Relaxed structures: amorphous Zr42Hf32Si26 oxide

A learned potential made each cell by melting and quenching, and DFT then relaxed it at 0 K.

A cell of the glass, with its volume free (Hf11O68Si9Zr14), relaxed in r2SCAN+rVV10:
102
Lattice="10.9568 0 0 0 10.9568 0 0 0 10.9568" pbc="T T T"
Zr 1.447 5.172 0.047
O 9.438 1.617 0.131
O 4.136 0.938 0.152
O 2.584 3.289 0.35
O 0.531 9.697 0.448
Zr 2.387 10.787 0.36
O 6.999 1.199 0.639
Zr 8.205 8.096 0.655
O 2.976 6.118 0.805
O 0.363 3.546 1.031
Hf 6.639 4.788 1.065
O 8.676 9.933 1.146
Si 8.317 1.861 1.272
O 5.404 3.08 1.321
O 0.982 1.102 1.371
O 0.381 6.141 1.584
O 8.218 3.455 1.714
Zr 5.196 0.825 1.868
Zr 10.376 10.483 1.955
Hf 9.942 4.637 2.088
O 8.399 5.945 2.133
O 3.236 10.396 2.175
Hf 1.844 2.754 2.319
O 7.023 7.886 2.416
Hf 3.522 6.331 2.643
O 9.988 8.265 2.585
O 8.934 1.255 2.679
O 5.43 5.32 2.655
Si 0.291 7.257 2.783
O 1.776 7.895 2.817
O 3.676 1.876 2.905
O 5.897 10.243 2.853
O 2.994 4.301 2.954
O 4.496 8.008 3.049
O 6.438 1.962 3.339
Si 5.918 8.718 3.285
Hf 4.853 3.446 3.449
O 0.308 3.654 3.432
O 0.549 10.366 3.598
Hf 2.38 9.657 3.856
Si 7.9 1.591 4.01
O 10.669 6.216 3.955
Zr 8.33 7.141 3.974
O 2.639 6.132 4.499
O 7.916 0.182 4.715
O 6.672 8.49 4.737
O 8.45 2.866 4.809
Hf 1.11 4.754 5.006
O 7.948 5.63 5.095
O 2.663 0.297 5.241
O 3.858 9.016 5.298
O 2.088 3.02 5.378
O 5.124 3.287 5.365
O 9.095 8.408 5.423
O 1.347 8.51 5.453
Si 2.233 1.615 6.136
Hf 7.568 9.802 6.105
Hf 3.012 7.26 6.151
O 10.471 4.486 6.286
Zr 8.368 4.15 6.385
Hf 10.702 8.877 6.454
O 5.866 10.955 6.454
Zr 4.061 10.406 6.747
O 9.532 10.644 6.727
O 0.799 1.246 6.806
O 1.656 5.809 6.761
O 4.53 6.41 6.936
O 3.522 1.49 7.174
Zr 5.482 2.743 7.245
O 7.599 2.362 7.392
O 6.572 4.604 7.432
Si 10.629 0.474 7.667
O 6.981 8.575 7.676
O 2.983 8.699 7.743
O 10.646 7.508 7.821
Zr 0.168 5.481 8.057
O 0.352 10.023 8.236
O 9.06 5.091 8.354
O 4.202 3.927 8.46
Hf 5.295 5.639 8.579
O 9.995 1.531 8.702
O 4.929 9.79 8.84
O 7.525 10.727 8.891
Si 6.594 9.413 9.003
O 5.738 1.927 9.173
Si 3.798 8.591 9.169
Zr 7.786 1.674 9.326
O 0.855 3.955 9.263
O 4.528 7.251 9.52
O 1.253 6.575 9.571
O 1.71 0.968 9.747
Zr 0.478 8.474 9.692
Si 8.576 5.011 9.91
O 7.72 3.64 10.152
O 2.674 9.048 10.238
Zr 0.378 2.229 10.302
Zr 4.417 2.963 10.385
O 9.768 7.881 10.405
O 6.739 8.742 10.443
O 7.495 6.103 10.502
O 5.261 4.835 10.558
O 9.872 5.029 10.862

A cell of the glass, with its volume free (Hf11O68Si9Zr14), relaxed in r2SCAN+rVV10:
102
Lattice="10.827 0 0 0 10.827 0 0 0 10.827" pbc="T T T"
Si 10.441 6.782 0.068
Hf 2.392 4.335 0.203
Zr 4.746 1.029 0.286
O 6.761 5.295 0.5
Si 4.193 7.245 0.457
O 5.704 7.837 0.635
O 3.574 2.738 0.684
O 0.811 3.203 0.726
O 8.25 3.401 0.848
O 6.438 10.572 0.88
Si 0.467 1.689 1.018
Hf 7.625 7.084 1.138
O 3.912 10.259 1.408
O 1.739 0.758 1.458
O 9.932 7.282 1.528
O 1.26 9.127 1.561
Zr 8.116 1.011 1.824
O 5.743 2.352 1.791
O 10.037 1.529 1.984
O 3.689 7.555 1.99
O 2.622 4.731 2.133
O 8.852 10.017 2.191
Hf 6.924 4.043 2.337
Hf 5.554 9.346 2.319
Zr 10.372 9.003 2.745
Zr 3.877 3.116 2.753
O 7.887 5.696 2.871
O 6.96 8.027 2.884
Hf 2.437 10.247 2.94
O 5.127 4.742 3.154
O 6.394 0.052 3.35
Zr 2.798 6.335 3.372
O 3.364 1.22 3.521
O 7.861 2.555 3.504
O 0.589 10.553 3.794
O 1.866 8.185 3.887
O 0.836 5.664 4.035
O 9.569 7.791 4.131
O 4.193 9.591 4.058
O 2.87 4.233 4.482
Hf 7.667 6.941 4.517
O 5.031 2.707 4.647
O 0.661 2.838 4.594
Hf 5.066 0.691 4.672
Si 1.273 4.289 4.868
O 9.283 0.807 4.991
Si 8.212 2.058 5.022
O 3.797 6.684 5.09
Zr 0.622 1.017 5.423
O 6.559 5.496 5.446
Hf 4.802 4.562 5.457
Zr 10.681 6.853 5.592
Hf 2.957 8.555 5.604
O 6.965 1.152 5.723
O 8.978 5.872 5.723
O 6.603 8.128 5.835
O 2.287 10.554 5.788
O 8.599 3.226 6.03
O 0.869 4.892 6.329
O 9.57 8.812 6.438
O 1.207 8.117 6.464
O 4.807 0.404 6.675
Zr 8.566 10.455 6.739
O 3.518 4.334 6.945
O 2.056 1.99 7.049
O 6.028 3.67 7.017
Hf 7.759 4.803 7.07
O 10.437 0.783 7.165
Si 6.532 7.835 7.461
O 3.55 8.972 7.544
Zr 6.058 1.776 7.667
Zr 3.051 0.236 7.785
Si 2.992 3.128 7.807
O 10.385 6.657 7.832
O 7.527 6.641 7.873
O 6.937 9.363 7.973
O 7.969 1.168 8.077
Hf 10.764 8.66 8.136
O 5.139 7.256 8.173
O 2.419 6.602 8.315
O 4.127 2.156 8.414
Zr 0.759 5.181 8.36
O 10.394 3.527 8.635
Si 3.597 7.645 8.553
O 1.414 9.952 8.599
O 9.358 10.038 8.711
Zr 9.785 1.664 8.949
O 7.768 3.987 9.039
O 2.22 3.788 9.06
O 5.899 0.777 9.496
Zr 7.545 10.175 9.849
O 3.249 0.264 9.86
O 0.092 8.138 10.104
O 3.453 8.234 10.13
O 0.312 0.879 10.357
Si 8.013 4.532 10.519
O 0.809 5.722 10.538
O 8.533 0.963 10.624
O 9.053 5.864 10.552
Zr 1.702 10.066 10.632
O 8.079 8.485 10.679
O 3.881 5.765 10.795

A cell of the glass, with its volume free (Hf10O64Si8Zr14), relaxed in r2SCAN+rVV10:
96
Lattice="10.7253 0 0 0 10.7253 0 0 0 10.7253" pbc="T T T"
Si 3.963 2.477 0.502
O 7.857 3.325 0.487
O 2.608 7.19 0.558
O 6.472 5.897 0.712
O 1.154 0.035 0.764
O 9.126 6.717 0.77
O 0.045 3.894 0.911
O 2.545 2.956 1.044
Zr 7.101 7.785 0.958
Zr 6.238 4.048 1.262
Hf 2.302 9.202 1.315
O 5.033 2.354 1.779
Si 2.63 6.296 1.873
Zr 9.534 5.019 2.08
O 3.905 5.326 2.136
O 5.626 7.82 2.292
Zr 10.581 0.179 2.404
O 1.224 5.707 2.365
O 6.305 0.112 2.67
O 8.098 8.68 2.651
O 3.413 10.254 2.679
Zr 1.653 3.397 2.842
O 7.567 4.293 2.941
O 3.003 7.564 2.899
O 1.003 9.386 3.019
O 0.663 1.704 3.113
O 8.833 0.299 3.348
Si 7.526 10.099 3.351
Hf 4.685 0.951 3.467
O 9.598 6.497 3.533
O 10.493 4.174 3.619
Zr 4.851 6.574 3.559
O 3.223 2.377 3.737
O 6.885 6.386 4.229
O 5.319 4.547 4.42
Si 6.944 4.738 4.397
Zr 2.843 9.07 4.386
O 2.264 4.623 4.525
Hf 0.574 5.869 4.654
Zr 8.35 7.703 4.66
O 7.136 9.399 4.819
O 4.534 10.175 5.009
O 5.373 1.921 5.132
O 1.5 7.659 5.121
O 4.338 7.647 5.184
Hf 3.709 3.342 5.512
O 7.857 4.394 5.635
O 9.865 7.451 5.868
O 7.91 1.123 5.983
O 10.144 10.362 6.004
O 2.158 10.003 6.108
Hf 5.477 8.934 6.34
O 2.511 1.981 6.394
O 0.268 5.01 6.492
Si 9.39 0.926 6.593
O 10.138 2.351 6.563
Hf 0.441 8.745 6.625
O 7.153 7.612 6.675
Zr 6.246 1.545 6.963
O 3.289 4.796 6.983
Si 2.623 0.556 7.102
Zr 9.193 4.025 7.094
O 5.009 3.124 7.272
O 4.204 0.439 7.594
O 6.522 10.144 7.63
O 1.449 7.425 7.856
O 7.583 2.933 7.976
O 8.951 5.993 8.013
Si 7.524 6.743 8.017
Zr 1.603 5.139 8.054
O 4.402 8.573 8.09
O 1.606 0.146 8.328
O 9.198 0.634 8.278
O 6.283 5.773 8.297
O 9.921 8.954 8.411
Zr 4.745 4.619 8.534
O 9.718 3.725 9.124
Hf 7.957 9.789 9.121
O 1.57 3.433 9.177
O 3.326 5.903 9.177
O 7.818 7.707 9.333
Zr 2.843 7.818 9.264
Hf 4.944 10.405 9.425
O 6.759 0.928 9.505
Hf 8.358 2.17 9.663
O 0.583 5.789 9.712
Zr 10.071 7.217 9.745
Hf 0.193 10.528 9.701
Si 0.262 3.303 10.126
O 4.015 1.187 10.31
O 10.39 1.756 10.333
O 0.903 8.609 10.281
O 4.813 3.678 10.396
O 6.365 9.288 10.461
O 3.541 9.388 10.452
O 9.111 10.161 10.719

A cell of the glass, with its volume free (Hf11O68Si9Zr14), relaxed in r2SCAN+rVV10:
102
Lattice="10.8358 0 0 0 10.8358 0 0 0 10.8358" pbc="T T T"
Si 9.667 4.038 0.141
O 2.364 2.781 0.264
Hf 3.578 4.611 0.31
O 4.916 0.263 0.365
Zr 8.567 0.787 0.538
O 9.669 2.519 0.649
Si 5.911 9.77 0.557
O 10.492 5.132 1.003
Zr 6.587 5.727 1.063
O 7.013 2.063 1.19
Zr 3.233 7.762 1.241
O 4.534 2.729 1.317
O 5.055 8.65 1.304
O 7.292 10.238 1.26
O 10.481 10.682 1.289
Zr 3.256 0.96 1.627
O 2.49 5.743 1.639
O 7.716 7.43 1.665
O 4.847 5.415 1.952
O 2.794 9.845 2.289
O 1.182 7.711 2.423
O 7.308 4.557 2.536
Zr 0.606 5.722 2.638
Si 0.114 0.402 2.722
O 1.435 1.372 2.769
Hf 6.166 2.759 2.956
O 4.51 1.042 3.215
Si 8.33 7.679 3.16
O 1.918 4.05 3.279
O 9.543 6.582 3.299
O 3.807 7.407 3.407
O 9.857 1.355 3.466
Zr 3.58 5.2 3.646
O 8.966 9.104 3.636
O 10.279 4.239 3.754
O 0.405 10.044 3.775
Zr 2.135 8.658 3.895
O 6.806 1.006 4.044
O 4.802 3.721 3.974
Hf 8.47 4.939 4.249
Hf 0.739 2.763 4.263
O 7.252 7.064 4.335
O 5.597 9.624 4.318
Si 5.341 0.356 4.451
O 7.656 3.171 4.581
O 1.583 6.281 4.584
Si 10.126 9.28 4.884
Hf 5.091 7.893 5.046
Zr 8.526 1.459 5.145
O 4.457 5.918 5.492
O 0.799 8.674 5.528
O 3.35 8.627 5.658
O 4.762 0.896 5.838
O 1.952 2.774 5.775
O 9.498 8.013 5.795
O 9.663 10.545 5.824
O 10.131 2.54 5.875
O 9.275 5.611 5.935
Zr 0.293 6.565 6.082
O 6.8 5.158 6.558
Si 5.147 5.026 6.682
Zr 7.911 7.106 6.655
O 2.28 0.215 6.795
O 4.444 3.617 6.784
Zr 3.368 1.915 6.917
O 5.982 7.839 6.876
O 7.806 1.049 7.038
Zr 2.184 9.212 7.302
O 0.555 5.016 7.413
Hf 10.663 3.186 7.756
O 1.111 7.373 7.786
Zr 9.422 10.46 7.932
O 8.571 3.547 8.002
O 8.264 8.807 7.968
O 5.114 5.687 8.202
Si 7.886 2.057 8.358
O 8.563 6.36 8.427
O 1.469 2.242 8.498
O 3.683 8.89 8.524
O 0.448 9.891 8.477
O 6.41 2.877 8.598
O 9.586 1.51 8.687
Hf 7.085 4.845 8.846
Zr 5.066 7.632 9.013
O 3.855 1.829 9.173
Hf 0.665 6.063 9.295
O 10.488 4.224 9.572
O 7.4 1.095 9.698
Si 2.309 1.801 9.806
O 2.293 5.197 9.752
Hf 8.344 8.011 9.819
O 6.356 9.099 9.94
O 6.792 6.647 10.019
O 9.22 9.972 10.063
O 10.294 7.621 10.197
Hf 5.662 2.147 10.434
O 5.584 4.302 10.473
Hf 0.493 9.567 10.479
O 1.935 0.371 10.55
O 4.199 6.69 10.583
O 8.139 4.583 10.687
O 1.924 8.266 10.654

A cell of the glass, with its volume free (Hf11O68Si9Zr14), relaxed in r2SCAN+rVV10:
102
Lattice="10.8939 0 0 0 10.8939 0 0 0 10.8939" pbc="T T T"
Hf 1.634 9.056 0.047
O 2.37 7.241 0.268
O 8.245 0.903 0.371
O 5.316 8.106 0.588
Zr 7.352 8.142 0.702
O 3.384 9.818 0.702
Hf 4.994 3.696 0.764
O 9.804 3.73 0.916
O 3.147 2.515 1.009
O 6.964 3.083 1.264
O 4.999 0.775 1.473
Si 10.156 9.626 1.537
Hf 0.86 3.24 1.601
O 4.583 5.543 1.728
O 9.081 8.45 1.727
O 6.826 9.874 1.655
Zr 7.068 1.02 2.028
O 0.826 9.224 1.957
Hf 4.851 9.572 2.056
O 1.501 4.835 2.449
O 10.04 0.047 2.47
Hf 8.497 3.688 2.495
O 6.901 6.984 2.5
O 1.669 1.684 2.841
O 4.965 3.154 2.752
Zr 3.798 1.663 3.064
O 10.382 3.162 3.3
O 4.528 8.055 3.311
O 3.229 10.364 3.275
O 8.125 1.992 3.431
Zr 0.955 10.785 3.516
O 10.191 7.177 3.648
Hf 5.177 6.185 3.703
O 5.838 0.222 3.78
O 2.005 7.08 3.808
O 7.861 4.982 3.868
Si 1.845 5.446 3.877
Zr 8.251 7.314 4.013
O 3.265 4.84 4.319
O 7.947 9.24 4.491
Si 0.532 7.407 4.626
O 1.035 9.023 4.587
Zr 3.28 8.861 4.854
O 3.695 2.401 4.995
Zr 10.029 2.277 5.109
O 0.719 5.543 5.056
O 10.588 0.22 5.171
O 6.514 6.822 5.169
O 5.441 4.532 5.254
Si 3.97 3.935 5.52
O 4.087 6.966 5.507
Zr 6.779 10.402 5.456
O 2.277 10.859 5.559
O 0.938 2.537 5.821
O 4.982 9.401 5.872
Zr 7.425 4.857 5.968
O 8.77 6.428 6.048
O 8.084 1.139 6.051
O 9.302 3.907 6.122
O 0.07 7.663 6.206
Zr 2.561 1.628 6.641
Zr 0.5 9.756 6.589
O 2.417 8.575 6.737
Hf 5.437 7.575 6.846
Hf 10.508 5.679 6.919
O 3.238 3.912 6.965
O 7.064 8.784 7.115
O 6.899 3.266 7.172
O 4.554 1.379 7.263
Si 7.761 1.96 7.428
O 1.01 0.461 7.802
O 6.566 5.966 7.789
O 1.761 6.163 7.931
O 9.732 9.742 7.897
Si 2.437 7.646 8.079
O 0.194 4.121 8.165
Hf 8.554 8.152 8.315
O 6.916 0.852 8.356
O 9.074 1.996 8.393
O 9.861 6.682 8.467
O 4.024 7.4 8.535
Si 5.317 1.135 8.645
O 2.321 2.223 8.846
Hf 2.172 4.335 8.843
O 1.499 8.615 8.983
Si 1.158 1.142 9.243
O 8.244 4.457 9.299
Si 7.062 5.526 9.322
O 4.685 10.716 9.351
Zr 9.01 0.169 9.673
Zr 9.94 3.535 9.721
O 5.079 2.224 9.901
O 7.624 6.958 9.885
O 7.977 9.343 9.907
O 10.738 1.578 10.053
O 3.542 4.708 10.195
O 1.856 0.174 10.301
O 5.927 5.164 10.393
O 1.015 3.913 10.538
Hf 3.719 0.812 10.779
Zr 4.143 6.563 10.846
O 10.436 9.84 10.82

A cell of the glass, with its volume free (Hf10O64Si8Zr14), relaxed in r2SCAN+rVV10:
96
Lattice="10.7475 0 0 0 10.7475 0 0 0 10.7475" pbc="T T T"
O 7.372 0.121 0.072
Zr 8.284 1.842 0.146
O 10.1 2.915 0.097
Zr 10.428 9.209 0.165
O 6.166 7.76 0.293
Si 10.002 5.897 0.415
O 6.724 3.191 0.526
O 10.72 7.303 0.624
O 8.446 5.789 0.73
O 3.434 7.58 0.949
Hf 1.055 3.165 1.217
O 4.355 2.823 1.485
Hf 6.825 6.456 1.588
O 1.956 1.444 1.711
O 0.091 5.055 1.662
O 1.477 9.49 1.717
O 5.23 5.247 1.909
O 9.716 9.793 2.029
O 4.693 9.798 2.277
O 8.079 2.046 2.351
Zr 6.275 3.323 2.559
Zr 3.107 8.595 2.554
O 10.634 2.237 2.741
O 2.285 3.849 2.742
Hf 0.708 0.144 2.89
O 7.351 7.718 2.93
O 1.789 6.642 3.036
Si 0.334 5.945 3.117
O 5.447 1.421 3.154
Hf 3.388 2.108 3.168
Zr 3.601 5.415 3.198
O 7.489 4.804 3.305
O 9.78 6.886 3.394
Si 5.581 10.565 3.375
Si 9.208 2.024 3.51
Zr 8.817 8.778 3.607
O 7.068 10.125 3.818
O 2.414 0.26 3.947
O 4.695 3.719 3.919
O 4.097 7.36 3.882
O 9.663 0.542 4.102
O 0.089 4.881 4.319
O 0.2 9.143 4.585
O 8.769 2.897 4.792
Zr 8.888 5.102 4.823
O 4.817 10.406 4.825
O 3.387 5.34 5.207
O 3.278 2.194 5.363
O 8.514 9.089 5.71
Hf 3.209 0.275 6.016
O 8.384 6.554 5.973
Hf 4.071 7.167 5.987
O 5.828 8.026 5.976
O 2.955 8.968 6.036
Zr 6.474 9.849 6.035
Zr 9.678 0.085 6.121
Hf 4.356 3.808 6.087
O 7.772 0.772 6.199
O 6.202 3.225 6.246
Hf 0.975 8.599 6.311
O 1.175 0.035 6.451
O 2.078 6.849 6.763
Zr 7.886 2.608 6.911
O 9.185 4.179 6.992
O 5.132 5.575 6.981
O 5.042 0.244 7.201
O 9.97 1.55 7.472
Zr 8.559 7.788 7.543
O 10.596 7.051 7.552
O 10.278 9.498 7.58
O 7.216 9.402 7.942
O 3.606 3.452 8.011
O 1.239 4.612 7.96
Si 1.198 6.266 8.019
O 2.884 0.511 8.226
Si 5.571 6.229 8.428
O 4.451 7.451 8.395
O 7.086 6.778 8.489
Hf 0.776 0.344 8.573
Si 4.446 0.393 8.724
Zr 10.056 3.523 8.725
Si 2.236 3.577 8.802
O 1.149 2.371 8.866
O 8.15 2.674 8.988
O 1.965 6.696 9.349
O 5.028 1.682 9.469
O 5.303 5.187 9.629
O 1.489 9.408 9.607
O 4.692 9.812 9.626
O 10.278 5.279 9.699
O 8.828 8.532 9.838
Zr 3.195 8.192 9.855
Hf 6.897 9.187 9.926
O 10.212 0.383 10.116
Zr 4.831 3.41 10.41
O 2.524 3.791 10.406
